Relaxed structures from a DFT study of interstitial N at the coincidence interface of Al3Sc(111) with N-terminated TiN(111)

They can include metastable forms and reference structures, such as a clean host or a free molecule. Learned potentials proposed many of the starting structures, and made any amorphous part.

A periodic cell (Al54N49Sc18Ti36), relaxed in r2SCAN with the first 36 atoms held:
157
Lattice="8.6688 5.0049 0 -8.6688 5.0049 0 2.8896 -1.6683 21.8474" pbc="T T T"
Ti 1.438 -0.829 17.757
Ti -2.889 1.67 17.79
Ti -0.014 1.67 17.79
Ti 2.89 1.67 17.79
Ti 5.765 1.67 17.79
Ti -4.341 4.185 17.79
Ti -1.451 4.177 17.757
Ti 1.438 4.185 17.79
Ti 4.328 4.176 17.757
Ti 7.218 4.185 17.79
Ti 0.001 6.675 17.79
Ti 2.876 6.675 17.79
N 0.024 -0.012 19.089
N 2.853 -0.012 19.089
N -1.451 2.543 19.089
N 4.328 2.543 19.089
N -2.866 4.993 19.089
N -0.037 4.993 19.089
N 2.913 4.993 19.089
N 5.742 4.993 19.089
N 1.438 7.548 19.089
N -4.341 2.508 19.23
N 1.438 2.508 19.23
N 7.218 2.508 19.23
Al 1.438 0.788 20.223
Al -5.83 3.368 20.223
Al -2.852 3.368 20.223
Al -0.051 3.368 20.223
Al 2.928 3.368 20.223
Al 5.728 3.368 20.223
Al 8.707 3.368 20.223
Al -1.451 5.793 20.223
Al 4.328 5.793 20.223
Sc -1.451 0.84 20.412
Sc 4.328 0.84 20.412
Sc 1.438 5.845 20.412
Al 1.421 0.813 0.83
Al -2.899 3.337 0.839
Al -0.032 3.334 0.831
Al 2.877 3.335 0.834
Al 5.751 3.333 0.83
Sc -4.356 5.832 0.818
Al -1.464 5.819 0.831
Sc 1.423 5.83 0.82
Al 4.314 5.822 0.828
Sc 7.199 5.829 0.819
Al -0.012 8.338 0.84
Al 2.858 8.341 0.834
Al -0.041 1.644 3.193
Al 2.861 1.646 3.194
Al -4.364 4.157 3.195
Sc -1.467 4.152 3.185
Al 1.417 4.16 3.2
Sc 4.305 4.158 3.169
Al 7.188 4.154 3.208
Al -2.919 6.651 3.201
Al -0.026 6.653 3.206
Al 2.854 6.659 3.197
Al 5.754 6.653 3.201
Sc 1.405 9.16 3.184
Al 4.288 2.459 5.505
Al -5.826 4.97 5.537
Al -2.925 4.97 5.539
Al 2.862 4.982 5.543
Al -1.488 2.464 5.559
Sc 1.395 2.466 5.553
Al -0.027 4.981 5.561
Al 5.71 4.968 5.562
Al 8.604 4.973 5.561
Sc -1.493 7.477 5.595
Al 1.406 7.472 5.555
Sc 4.299 7.491 5.566
Al 2.792 3.342 7.832
Al 1.373 0.809 7.906
Al -2.913 3.28 7.926
Al -0.032 3.284 7.949
Sc -4.392 5.715 7.904
Al -1.487 5.841 7.941
Al 4.283 5.867 7.904
Al 2.845 8.278 7.917
Al 5.736 3.256 7.97
Sc 1.399 5.804 7.952
Sc 7.154 5.778 7.951
Al -0.034 8.309 7.951
N 4.124 2.576 8.946
Sc -7.213 4.209 10.193
Sc -1.483 4.201 10.203
Sc 4.322 4.22 10.228
Al -2.837 1.658 10.407
Al -0.037 1.668 10.37
Al 2.973 1.654 10.381
Al -4.34 4.196 10.401
Al 7.221 4.234 10.406
Al 1.401 4.274 10.405
Al -2.923 6.676 10.421
Al 0.029 6.683 10.399
Al 2.822 6.667 10.397
N 1.473 2.534 11.332
N 7.226 2.527 11.421
N 4.33 7.508 11.389
N -0.026 0.042 11.526
N 2.932 0.036 11.542
N -1.44 2.486 11.522
N 4.353 2.473 11.548
N 0.013 5.047 11.534
N 2.847 5.046 11.54
N 1.438 7.495 11.529
N -2.933 5.036 11.551
N 5.811 5.043 11.551
Ti 1.449 0.843 12.82
Ti 2.891 3.348 12.825
Ti -5.789 3.355 12.829
Ti -2.883 3.351 12.835
Ti -0.008 3.355 12.825
Ti 5.778 3.35 12.845
Ti 8.68 3.362 12.834
Ti -1.447 5.841 12.835
Ti 4.332 5.845 12.843
Ti 4.334 0.828 12.878
Ti -1.435 0.85 12.863
Ti 1.435 5.856 12.869
N 1.444 -0.818 14.052
N -2.896 1.682 14.067
N 0.008 1.686 14.064
N 2.882 1.684 14.066
N 5.782 1.683 14.073
N -4.336 4.167 14.074
N -1.445 4.179 14.054
N 1.442 4.176 14.064
N 4.329 4.181 14.053
N 7.223 4.178 14.069
N -0.011 6.691 14.07
N 2.89 6.689 14.067
Ti -0.004 0.012 15.308
Ti 2.886 0.012 15.311
Ti -4.339 2.511 15.316
Ti -1.447 2.511 15.31
Ti 1.44 2.514 15.311
Ti 4.33 2.514 15.311
Ti 7.224 2.513 15.317
Ti -2.893 5.016 15.317
Ti -0.001 5.013 15.312
Ti 2.886 5.014 15.31
Ti 5.776 5.015 15.312
Ti 1.442 7.517 15.313
N -1.449 0.842 16.57
N 4.329 0.843 16.57
N 1.44 0.85 16.555
N -5.778 3.342 16.556
N -2.899 3.34 16.556
N 0.001 3.341 16.555
N 2.878 3.341 16.556
N 5.78 3.341 16.557
N 8.66 3.343 16.556
N 1.44 5.847 16.569
N -1.448 5.854 16.556
N 4.329 5.853 16.555

A slab (Al54N49Sc18Ti36), relaxed in r2SCAN with the first 36 atoms held:
157
Lattice="8.6688 5.0049 0 -8.6688 5.0049 0 0 0 33.49" pbc="T T F"
Ti -2.889 1.67 12.505
Ti -0.014 1.67 12.505
Ti 2.89 1.67 12.505
Ti -7.231 4.176 12.472
Ti -4.341 4.185 12.505
Ti -1.452 4.176 12.472
Ti 1.438 4.185 12.505
Ti 4.328 4.176 12.472
Ti 7.217 4.185 12.505
Ti -2.904 6.675 12.505
Ti 0.001 6.675 12.505
Ti 2.876 6.675 12.505
N -1.452 2.543 13.804
N 4.328 2.543 13.804
N -8.645 4.993 13.804
N -5.816 4.993 13.804
N -2.866 4.993 13.804
N -0.037 4.993 13.804
N 2.913 4.993 13.804
N 5.742 4.993 13.804
N 1.438 7.548 13.804
N -4.341 2.508 13.945
N 1.438 2.508 13.945
N -1.451 7.513 13.945
Al -5.83 3.368 14.939
Al -2.852 3.368 14.939
Al -0.051 3.368 14.939
Al 2.928 3.368 14.939
Al 5.728 3.368 14.939
Al -7.231 5.793 14.939
Al -1.451 5.793 14.939
Al 4.328 5.793 14.939
Al 0.038 8.373 14.939
Sc -1.452 0.84 15.127
Sc -4.341 5.845 15.127
Sc 1.438 5.845 15.127
N -0.006 0.004 6.502
N -4.341 2.507 6.503
N -1.451 2.507 6.502
N 1.439 2.507 6.503
N 4.328 2.507 6.502
N -5.786 5.009 6.502
N -2.896 5.009 6.502
N -0.006 5.009 6.502
N 2.884 5.009 6.502
N 5.773 5.009 6.502
N -1.451 7.512 6.503
N 1.439 7.512 6.502
Ti -1.451 0.838 7.33
Ti 1.439 0.838 7.332
Ti -5.785 3.341 7.332
Ti -2.895 3.341 7.332
Ti -0.006 3.341 7.332
Ti 2.884 3.341 7.332
Ti 5.773 3.341 7.332
Ti -4.341 5.843 7.33
Ti -1.451 5.843 7.332
Ti 1.439 5.843 7.33
Ti 4.328 5.843 7.332
Ti -0.006 8.346 7.332
N -2.896 1.673 8.868
N -0.007 1.673 8.868
N 2.884 1.673 8.868
N -7.23 4.176 8.867
N -4.341 4.176 8.868
N -1.451 4.176 8.866
N 1.439 4.176 8.868
N 4.328 4.176 8.866
N 7.218 4.176 8.868
N -2.896 6.678 8.868
N -0.006 6.678 8.868
N 2.883 6.678 8.868
Ti -0.008 0.007 10.025
Ti -4.341 2.508 10.033
Ti -1.451 2.506 10.025
Ti 1.439 2.508 10.033
Ti 4.328 2.506 10.025
Ti -5.783 5.011 10.025
Ti -2.898 5.012 10.024
Ti -0.004 5.011 10.025
Ti 2.882 5.012 10.025
Ti 5.775 5.011 10.025
Ti -1.451 7.513 10.033
Ti 1.439 7.511 10.025
N -1.451 0.84 11.29
N 1.438 0.844 11.277
N -5.782 3.34 11.276
N -2.9 3.34 11.276
N -0.002 3.34 11.276
N 2.879 3.34 11.277
N 5.777 3.34 11.276
N -4.341 5.845 11.29
N -1.451 5.849 11.277
N 1.438 5.845 11.29
N 4.328 5.849 11.277
N -0.01 8.345 11.277
Al -2.908 1.68 17.402
Al 0.003 1.68 17.4
Al 2.874 1.679 17.403
Sc -7.231 4.177 17.381
Al -4.34 4.165 17.401
Sc -1.449 4.176 17.384
Al 1.438 4.167 17.402
Sc 4.326 4.175 17.384
Al -2.884 6.685 17.4
Al -0.017 6.687 17.402
Al 2.893 6.688 17.401
Al -1.453 9.169 17.401
Sc 1.437 2.506 19.745
Sc -4.34 2.509 19.756
Al -1.452 2.509 19.767
Al 4.328 2.509 19.767
Al -5.786 5.008 19.771
Al -2.891 5.009 19.771
Al -0.007 5.009 19.771
Al 2.882 5.01 19.77
Al 5.765 5.009 19.771
Al 8.661 5.008 19.77
Sc -1.454 7.514 19.755
Al 1.438 7.522 19.774
Al 1.437 0.843 22.132
Al -2.887 3.348 22.136
Al -0.01 3.346 22.121
Al 2.886 3.346 22.121
Al 5.761 3.347 22.137
Al -5.788 3.354 22.134
Sc -4.337 5.845 22.129
Al -1.446 5.846 22.139
Al 4.32 5.846 22.139
Sc 7.21 5.845 22.129
Sc 1.437 5.859 22.131
Al -0.007 8.359 22.133
Al 1.435 4.161 24.44
Al -0.037 1.665 24.535
Sc -7.234 4.198 24.471
Al -4.333 4.223 24.527
Sc -1.43 4.175 24.501
Sc 4.299 4.175 24.5
Al 7.202 4.223 24.528
Al -5.764 6.671 24.534
Al -2.9 6.666 24.521
Al 0.026 6.679 24.549
Al 2.842 6.677 24.548
Al 5.768 6.665 24.52
Sc -4.354 2.554 26.807
Sc -1.45 7.56 26.807
Al -1.528 2.401 26.893
Sc 1.432 2.589 26.909
Al -4.276 7.408 26.893
Al -5.725 5.046 27.004
Al -2.874 5.038 27.01
Al 5.737 5.037 27.014
Al 8.591 5.045 27
Al 1.432 7.655 27.043
Al -0.043 5.205 27.146
Al 2.908 5.202 27.142
N 1.432 4.344 27.778

A slab (Al54N49Sc18Ti36), relaxed in r2SCAN with the first 36 atoms held:
157
Lattice="8.6688 5.0049 0 -8.6688 5.0049 0 0 0 33.49" pbc="T T F"
Ti -2.889 1.67 12.505
Ti -0.014 1.67 12.505
Ti 2.89 1.67 12.505
Ti -7.231 4.176 12.472
Ti -4.341 4.185 12.505
Ti -1.452 4.176 12.472
Ti 1.438 4.185 12.505
Ti 4.328 4.176 12.472
Ti 7.217 4.185 12.505
Ti -2.904 6.675 12.505
Ti 0.001 6.675 12.505
Ti 2.876 6.675 12.505
N -1.452 2.543 13.804
N 4.328 2.543 13.804
N -8.645 4.993 13.804
N -5.816 4.993 13.804
N -2.866 4.993 13.804
N -0.037 4.993 13.804
N 2.913 4.993 13.804
N 5.742 4.993 13.804
N 1.438 7.548 13.804
N -4.341 2.508 13.945
N 1.438 2.508 13.945
N -1.451 7.513 13.945
Al -5.83 3.368 14.939
Al -2.852 3.368 14.939
Al -0.051 3.368 14.939
Al 2.928 3.368 14.939
Al 5.728 3.368 14.939
Al -7.231 5.793 14.939
Al -1.451 5.793 14.939
Al 4.328 5.793 14.939
Al 0.038 8.373 14.939
Sc -1.452 0.84 15.127
Sc -4.341 5.845 15.127
Sc 1.438 5.845 15.127
N -0.006 0.004 6.503
N -4.341 2.507 6.504
N -1.451 2.507 6.502
N 1.439 2.507 6.504
N 4.328 2.507 6.502
N -5.786 5.009 6.503
N -2.895 5.009 6.503
N -0.006 5.009 6.503
N 2.884 5.009 6.503
N 5.773 5.009 6.503
N -1.451 7.512 6.504
N 1.439 7.512 6.503
Ti -1.451 0.839 7.33
Ti 1.439 0.838 7.332
Ti -5.785 3.341 7.332
Ti -2.895 3.341 7.332
Ti -0.006 3.341 7.332
Ti 2.884 3.341 7.332
Ti 5.773 3.341 7.332
Ti -4.34 5.844 7.33
Ti -1.451 5.843 7.332
Ti 1.439 5.843 7.33
Ti 4.328 5.843 7.332
Ti -0.006 8.346 7.332
N -2.896 1.673 8.868
N -0.007 1.673 8.868
N 2.884 1.673 8.868
N -7.23 4.176 8.867
N -4.341 4.176 8.868
N -1.451 4.176 8.867
N 1.439 4.176 8.868
N 4.328 4.176 8.867
N 7.218 4.176 8.868
N -2.896 6.678 8.868
N -0.006 6.678 8.868
N 2.883 6.678 8.868
Ti -0.008 0.007 10.025
Ti -4.341 2.508 10.033
Ti -1.451 2.506 10.025
Ti 1.439 2.508 10.033
Ti 4.328 2.506 10.025
Ti -5.783 5.011 10.025
Ti -2.897 5.012 10.024
Ti -0.004 5.011 10.025
Ti 2.882 5.012 10.025
Ti 5.775 5.011 10.025
Ti -1.451 7.513 10.034
Ti 1.439 7.511 10.025
N -1.451 0.84 11.29
N 1.438 0.844 11.277
N -5.782 3.34 11.277
N -2.9 3.34 11.277
N -0.003 3.34 11.277
N 2.879 3.34 11.277
N 5.777 3.34 11.277
N -4.341 5.845 11.29
N -1.451 5.849 11.277
N 1.438 5.845 11.29
N 4.328 5.849 11.277
N -0.01 8.345 11.277
Al -2.907 1.682 17.402
Al 0.004 1.683 17.398
Al 2.874 1.681 17.404
Sc -7.231 4.177 17.379
Al -4.341 4.164 17.398
Sc -1.451 4.177 17.392
Al 1.437 4.165 17.399
Sc 4.327 4.177 17.378
Al -2.886 6.686 17.4
Al -0.017 6.686 17.401
Al 2.892 6.686 17.402
Al -1.452 9.17 17.401
Sc -4.342 2.511 19.749
Sc 1.436 2.51 19.749
Sc -1.452 7.513 19.75
Al -0.006 0.007 19.769
Al -1.453 2.514 19.778
Al 4.328 2.512 19.769
Al -5.789 5.012 19.769
Al -2.893 5.009 19.776
Al -0.013 5.008 19.778
Al 2.883 5.011 19.768
Al 5.768 5.013 19.77
Al 1.436 7.518 19.77
Sc -1.454 0.842 22.135
Al 1.441 0.839 22.127
Al -5.792 3.344 22.127
Al 2.886 3.344 22.128
Al 5.771 3.349 22.128
Al -2.89 3.352 22.139
Al -0.017 3.35 22.139
Sc -4.344 5.849 22.135
Al -1.454 5.838 22.141
Sc 1.435 5.849 22.135
Al 4.322 5.845 22.128
Al -0.009 8.355 22.127
Al -0.007 1.665 24.517
Sc -7.233 4.183 24.473
Al -4.359 4.188 24.526
Al 1.448 4.189 24.521
Sc 4.323 4.181 24.476
Al 7.215 4.248 24.543
Al -5.741 6.654 24.535
Al -2.912 6.693 24.529
Al 0 6.697 24.525
Al 2.828 6.653 24.538
Al 5.764 6.67 24.52
Sc -1.453 4.179 24.59
Sc 1.483 2.489 26.813
Sc 4.269 7.49 26.816
Sc -1.458 7.585 26.821
Al -1.461 2.289 26.856
Al -3.073 5.119 26.875
Al 0.173 5.13 26.867
Al -0.006 0.01 27.032
Al 4.326 2.52 27.033
N -1.443 4.168 27.013
Al -5.79 5.016 27.024
Al 2.882 5.016 27.027
Al 5.757 5.012 27.041
Al 1.431 7.529 27.033

A slab (Al54N49Sc18Ti36), relaxed in r2SCAN with the first 36 atoms held:
157
Lattice="8.6688 5.0049 0 -8.6688 5.0049 0 0 0 33.49" pbc="T T F"
Ti -2.889 1.67 12.505
Ti -0.014 1.67 12.505
Ti 2.89 1.67 12.505
Ti -7.231 4.176 12.472
Ti -4.341 4.185 12.505
Ti -1.452 4.176 12.472
Ti 1.438 4.185 12.505
Ti 4.328 4.176 12.472
Ti 7.217 4.185 12.505
Ti -2.904 6.675 12.505
Ti 0.001 6.675 12.505
Ti 2.876 6.675 12.505
N -1.452 2.543 13.804
N 4.328 2.543 13.804
N -8.645 4.993 13.804
N -5.816 4.993 13.804
N -2.866 4.993 13.804
N -0.037 4.993 13.804
N 2.913 4.993 13.804
N 5.742 4.993 13.804
N 1.438 7.548 13.804
N -4.341 2.508 13.945
N 1.438 2.508 13.945
N -1.451 7.513 13.945
Al -5.83 3.368 14.939
Al -2.852 3.368 14.939
Al -0.051 3.368 14.939
Al 2.928 3.368 14.939
Al 5.728 3.368 14.939
Al -7.231 5.793 14.939
Al -1.451 5.793 14.939
Al 4.328 5.793 14.939
Al 0.038 8.373 14.939
Sc -1.452 0.84 15.127
Sc -4.341 5.845 15.127
Sc 1.438 5.845 15.127
N -0.006 0.004 6.502
N -4.341 2.507 6.503
N -1.451 2.507 6.502
N 1.439 2.507 6.503
N 4.328 2.507 6.502
N -5.786 5.009 6.502
N -2.896 5.009 6.502
N -0.006 5.009 6.502
N 2.884 5.009 6.502
N 5.773 5.009 6.502
N -1.451 7.512 6.503
N 1.439 7.512 6.502
Ti -1.451 0.838 7.33
Ti 1.439 0.838 7.332
Ti -5.786 3.341 7.332
Ti -2.895 3.341 7.332
Ti -0.006 3.341 7.332
Ti 2.884 3.341 7.332
Ti 5.773 3.341 7.332
Ti -4.34 5.843 7.33
Ti -1.451 5.843 7.332
Ti 1.439 5.843 7.33
Ti 4.328 5.843 7.332
Ti -0.006 8.346 7.332
N -2.896 1.673 8.868
N -0.007 1.673 8.868
N 2.884 1.673 8.868
N -7.23 4.176 8.867
N -4.341 4.176 8.868
N -1.451 4.176 8.866
N 1.439 4.176 8.868
N 4.328 4.176 8.867
N 7.218 4.176 8.868
N -2.896 6.678 8.868
N -0.006 6.678 8.868
N 2.883 6.678 8.868
Ti -0.008 0.007 10.025
Ti -4.341 2.508 10.033
Ti -1.451 2.506 10.025
Ti 1.439 2.508 10.033
Ti 4.328 2.506 10.025
Ti -5.783 5.011 10.025
Ti -2.897 5.012 10.024
Ti -0.004 5.011 10.025
Ti 2.882 5.012 10.025
Ti 5.775 5.011 10.025
Ti -1.451 7.513 10.033
Ti 1.439 7.511 10.025
N -1.451 0.84 11.29
N 1.438 0.844 11.277
N -5.782 3.34 11.276
N -2.9 3.339 11.277
N -0.002 3.34 11.276
N 2.879 3.34 11.277
N 5.777 3.34 11.276
N -4.341 5.845 11.29
N -1.451 5.849 11.277
N 1.438 5.845 11.29
N 4.328 5.849 11.277
N -0.01 8.345 11.277
Al -2.906 1.682 17.402
Al 0.003 1.682 17.4
Al 2.874 1.681 17.401
Sc -7.23 4.179 17.388
Al -4.341 4.165 17.399
Sc -1.45 4.177 17.384
Al 1.438 4.167 17.4
Sc 4.327 4.177 17.384
Al -2.886 6.688 17.399
Al -0.016 6.688 17.402
Al 2.893 6.688 17.399
Al -1.452 9.17 17.399
Al -0.003 0.008 19.774
Sc -4.345 2.51 19.751
Al -1.452 2.513 19.771
Sc 1.437 2.512 19.751
Al 4.327 2.514 19.772
Al -5.792 5.012 19.775
Al -2.898 5.011 19.768
Al -0.008 5.014 19.77
Al 2.882 5.014 19.769
Al 5.771 5.011 19.769
Sc -1.45 7.516 19.751
Al 1.437 7.523 19.772
Sc -1.452 0.846 22.127
Al 1.436 0.839 22.141
Al -2.9 3.348 22.13
Al -0.004 3.342 22.146
Al 2.877 3.343 22.145
Al 5.773 3.347 22.13
Al -5.795 3.351 22.139
Al -1.454 5.843 22.129
Sc 1.435 5.85 22.122
Al 4.325 5.843 22.128
Sc -4.345 5.853 22.126
Al -0.001 8.356 22.139
Al -2.874 1.678 24.501
Al -0.027 1.681 24.54
Al 2.896 1.681 24.54
Al -4.371 4.218 24.513
Sc -1.494 4.202 24.473
Sc 4.361 4.203 24.474
Al 7.238 4.217 24.514
Al -2.928 6.683 24.503
Al 0.015 6.652 24.514
Al 2.851 6.652 24.514
Sc 1.433 9.176 24.536
Al 1.433 4.2 24.55
Sc -1.448 7.493 26.779
Sc 4.313 7.492 26.776
Sc 1.433 2.423 26.933
Al -1.519 2.552 26.918
Al 4.384 2.551 26.921
Al 1.434 7.368 26.949
Al -2.975 5.032 26.99
Al -0.013 5 27.004
Al 2.876 5.001 26.999
Al 5.837 5.03 26.995
Al -5.717 4.89 27.221
Al -0.09 9.899 27.217
N -7.238 5.672 27.84

A slab (Al54N49Sc18Ti36), relaxed in r2SCAN with the first 36 atoms held:
157
Lattice="8.6688 5.0049 0 -8.6688 5.0049 0 0 0 33.49" pbc="T T F"
Ti -2.889 1.67 12.505
Ti -0.014 1.67 12.505
Ti 2.89 1.67 12.505
Ti -7.231 4.176 12.472
Ti -4.341 4.185 12.505
Ti -1.452 4.176 12.472
Ti 1.438 4.185 12.505
Ti 4.328 4.176 12.472
Ti 7.217 4.185 12.505
Ti -2.904 6.675 12.505
Ti 0.001 6.675 12.505
Ti 2.876 6.675 12.505
N -1.452 2.543 13.804
N 4.328 2.543 13.804
N -8.645 4.993 13.804
N -5.816 4.993 13.804
N -2.866 4.993 13.804
N -0.037 4.993 13.804
N 2.913 4.993 13.804
N 5.742 4.993 13.804
N 1.438 7.548 13.804
N -4.341 2.508 13.945
N 1.438 2.508 13.945
N -1.451 7.513 13.945
Al -5.83 3.368 14.939
Al -2.852 3.368 14.939
Al -0.051 3.368 14.939
Al 2.928 3.368 14.939
Al 5.728 3.368 14.939
Al -7.231 5.793 14.939
Al -1.451 5.793 14.939
Al 4.328 5.793 14.939
Al 0.038 8.373 14.939
Sc -1.452 0.84 15.127
Sc -4.341 5.845 15.127
Sc 1.438 5.845 15.127
N 1.441 2.51 4.274
N 1.441 2.51 5.367
N 0.046 0.045 6.54
N -4.341 2.508 6.469
N -1.39 2.534 6.54
N 4.268 2.534 6.54
N 0.002 4.945 6.54
N 2.875 4.945 6.54
N -2.911 5.019 6.491
N 5.788 5.019 6.491
N -5.838 5.05 6.54
N -1.451 7.513 6.469
N 1.439 7.496 6.492
Ti -2.911 3.349 7.321
Ti 5.788 3.349 7.322
Ti -1.465 5.854 7.321
Ti 4.342 5.854 7.322
Ti -0.007 8.33 7.322
Ti 2.884 8.33 7.322
Ti -1.436 0.848 7.351
Ti 1.439 5.827 7.351
Ti -4.356 5.853 7.35
Ti -0.112 3.403 7.56
Ti 2.99 3.402 7.56
Ti -7.23 5.722 7.561
N -7.231 4.188 8.825
N -4.33 4.175 8.846
N -1.442 4.171 8.824
N 4.318 4.171 8.824
N 7.207 4.175 8.846
N -2.89 6.67 8.846
N -0.003 6.689 8.845
N 2.879 6.688 8.846
N 5.766 6.67 8.845
N 0.008 1.682 8.853
N 2.868 1.682 8.852
N 1.438 4.16 8.854
Ti -4.341 2.508 10.037
Ti -2.879 5 10.014
Ti 5.756 4.999 10.016
Ti -1.451 7.512 10.036
Ti 1.438 7.532 10.017
Ti -1.455 2.48 10.063
Ti 1.439 2.508 10.092
Ti -5.76 5.019 10.063
Ti 0.015 5.027 10.064
Ti 2.862 5.028 10.062
Ti 8.637 5.02 10.062
Ti -4.337 7.485 10.064
N 1.438 0.839 11.283
N -5.78 3.338 11.276
N -2.902 3.339 11.275
N -0.007 3.342 11.282
N 2.884 3.342 11.283
N 5.779 3.339 11.275
N -4.323 5.834 11.301
N 7.199 5.834 11.301
N -1.452 5.851 11.276
N 1.439 5.865 11.301
N 4.328 5.851 11.276
N -0.012 8.343 11.276
Al -2.905 1.681 17.404
Al 0.002 1.681 17.403
Al 2.875 1.681 17.405
Sc -7.23 4.177 17.385
Al -4.341 4.164 17.4
Sc -1.451 4.177 17.385
Al 1.438 4.166 17.402
Sc 4.328 4.177 17.385
Al -2.886 6.687 17.401
Al -0.016 6.686 17.404
Al 2.893 6.686 17.401
Al -1.451 9.169 17.4
Sc -4.342 2.511 19.75
Sc -1.452 7.516 19.75
Al -0.006 0.007 19.774
Al -1.452 2.514 19.775
Sc 1.437 2.511 19.75
Al 4.327 2.514 19.775
Al -5.789 5.011 19.775
Al -2.895 5.012 19.774
Al -0.01 5.011 19.775
Al 2.884 5.011 19.774
Al 5.769 5.011 19.775
Al 1.438 7.519 19.775
Sc -1.454 0.845 22.136
Al 1.436 0.842 22.135
Al -5.789 3.348 22.133
Al -2.896 3.348 22.133
Al -0.01 3.348 22.133
Al 2.884 3.348 22.132
Al 5.769 3.348 22.133
Al -1.454 5.847 22.135
Al 4.326 5.847 22.135
Sc -4.343 5.85 22.137
Sc 1.436 5.85 22.136
Al -0.006 8.353 22.133
Al -2.877 1.667 24.538
Al -0.037 1.667 24.537
Sc -7.236 4.184 24.476
Al -4.346 4.214 24.532
Sc -1.457 4.184 24.476
Al 1.433 4.214 24.532
Sc 4.322 4.184 24.476
Al 7.212 4.214 24.532
Al -5.766 6.672 24.538
Al -2.926 6.672 24.537
Al 0.013 6.673 24.538
Al 2.853 6.672 24.537
Sc -4.349 2.524 26.819
Sc 1.431 2.524 26.819
Sc -1.459 7.529 26.819
Al -0.04 0.036 26.984
Al -1.458 2.493 26.991
Al -5.768 5.04 26.991
Al -2.929 5.041 26.984
Al 0.011 5.041 26.991
Al 2.85 5.041 26.984
Al 5.79 5.04 26.991
Al -4.348 7.498 26.991
Al 1.431 7.498 26.991

A slab (Al54N49Sc18Ti36), relaxed in r2SCAN with the first 36 atoms held:
157
Lattice="8.6688 5.0049 0 -8.6688 5.0049 0 0 0 33.49" pbc="T T F"
Ti -2.889 1.67 12.505
Ti -0.014 1.67 12.505
Ti 2.89 1.67 12.505
Ti -7.231 4.176 12.472
Ti -4.341 4.185 12.505
Ti -1.452 4.176 12.472
Ti 1.438 4.185 12.505
Ti 4.328 4.176 12.472
Ti 7.217 4.185 12.505
Ti -2.904 6.675 12.505
Ti 0.001 6.675 12.505
Ti 2.876 6.675 12.505
N -1.452 2.543 13.804
N 4.328 2.543 13.804
N -8.645 4.993 13.804
N -5.816 4.993 13.804
N -2.866 4.993 13.804
N -0.037 4.993 13.804
N 2.913 4.993 13.804
N 5.742 4.993 13.804
N 1.438 7.548 13.804
N -4.341 2.508 13.945
N 1.438 2.508 13.945
N -1.451 7.513 13.945
Al -5.83 3.368 14.939
Al -2.852 3.368 14.939
Al -0.051 3.368 14.939
Al 2.928 3.368 14.939
Al 5.728 3.368 14.939
Al -7.231 5.793 14.939
Al -1.451 5.793 14.939
Al 4.328 5.793 14.939
Al 0.038 8.373 14.939
Sc -1.452 0.84 15.127
Sc -4.341 5.845 15.127
Sc 1.438 5.845 15.127
N -0.006 0.004 6.503
N -4.341 2.507 6.504
N -1.451 2.507 6.502
N 1.439 2.507 6.504
N 4.328 2.507 6.503
N -5.786 5.009 6.503
N -2.896 5.009 6.503
N -0.006 5.009 6.503
N 2.884 5.009 6.503
N 5.773 5.009 6.503
N -1.451 7.512 6.504
N 1.439 7.512 6.502
Ti -1.451 0.839 7.33
Ti 1.439 0.838 7.332
Ti -5.786 3.341 7.332
Ti -2.896 3.341 7.332
Ti -0.006 3.341 7.332
Ti 2.884 3.341 7.332
Ti 5.773 3.341 7.332
Ti -4.341 5.843 7.33
Ti -1.451 5.843 7.332
Ti 1.439 5.843 7.33
Ti 4.328 5.843 7.332
Ti -0.006 8.346 7.332
N -2.896 1.673 8.868
N -0.007 1.673 8.868
N 2.884 1.673 8.868
N -7.23 4.176 8.867
N -4.341 4.176 8.868
N -1.451 4.176 8.867
N 1.439 4.176 8.868
N 4.328 4.176 8.867
N 7.218 4.176 8.868
N -2.896 6.678 8.868
N -0.006 6.678 8.868
N 2.883 6.678 8.868
Ti -0.008 0.007 10.025
Ti -4.34 2.508 10.033
Ti -1.451 2.506 10.025
Ti 1.438 2.508 10.033
Ti 4.328 2.506 10.025
Ti -5.783 5.011 10.025
Ti -2.897 5.012 10.025
Ti -0.004 5.011 10.025
Ti 2.882 5.012 10.025
Ti 5.775 5.011 10.025
Ti -1.451 7.513 10.034
Ti 1.439 7.511 10.025
N -1.451 0.84 11.29
N 1.438 0.844 11.277
N -5.782 3.34 11.276
N -2.9 3.34 11.277
N -0.003 3.34 11.276
N 2.879 3.34 11.277
N 5.777 3.34 11.276
N -4.341 5.845 11.29
N -1.451 5.849 11.277
N 1.438 5.845 11.29
N 4.328 5.849 11.277
N -0.01 8.345 11.277
Al -2.903 1.682 17.406
Al 0.004 1.682 17.398
Al 2.876 1.68 17.406
Sc -7.23 4.179 17.382
Al -4.341 4.167 17.402
Sc -1.451 4.179 17.383
Al 1.438 4.164 17.398
Sc 4.328 4.176 17.385
Al -2.888 6.685 17.403
Al -0.016 6.687 17.4
Al 2.892 6.688 17.402
Al -1.451 9.17 17.398
Sc 1.439 2.512 19.747
Sc -1.453 7.517 19.747
Al -0.006 0.008 19.764
Sc -4.341 2.509 19.752
Al -1.453 2.516 19.77
Al 4.328 2.511 19.791
Al -5.782 5.015 19.78
Al -2.899 5.015 19.779
Al -0.009 5.013 19.765
Al 2.887 5.009 19.77
Al 5.768 5.009 19.772
Al 1.439 7.521 19.77
Sc -1.456 0.847 22.131
Al 1.44 0.844 22.121
Al -5.794 3.345 22.125
Al -2.888 3.345 22.125
Al -0.005 3.349 22.113
Al 2.894 3.353 22.132
Al 5.76 3.353 22.133
Al -1.455 5.848 22.121
Al 4.327 5.843 22.133
Sc 1.44 5.853 22.13
Al -0.01 8.354 22.113
Sc -4.342 5.826 22.199
Sc -1.429 4.187 24.439
Sc 1.41 9.192 24.438
Al -2.877 1.697 24.532
Al -0.026 1.674 24.509
Al 2.865 1.708 24.522
Al 1.432 4.235 24.516
Sc 4.325 4.211 24.5
Al 7.217 4.234 24.515
Al -2.883 6.712 24.521
Al 0.007 6.679 24.508
Al 2.857 6.702 24.532
Al -4.343 4.241 24.735
Sc 1.414 2.578 26.8
N -4.342 4.41 26.781
Sc -1.438 7.583 26.798
Al -1.403 2.419 26.912
Al 1.381 7.426 26.91
Sc 4.322 7.438 26.907
Al -0.001 0.043 26.974
Al 2.768 5.018 26.993
Al 5.877 5.016 26.994
Al -0.021 5.052 26.977
Al -5.947 5.258 26.988
Al -2.74 5.262 26.987
Al 4.325 2.641 27.076
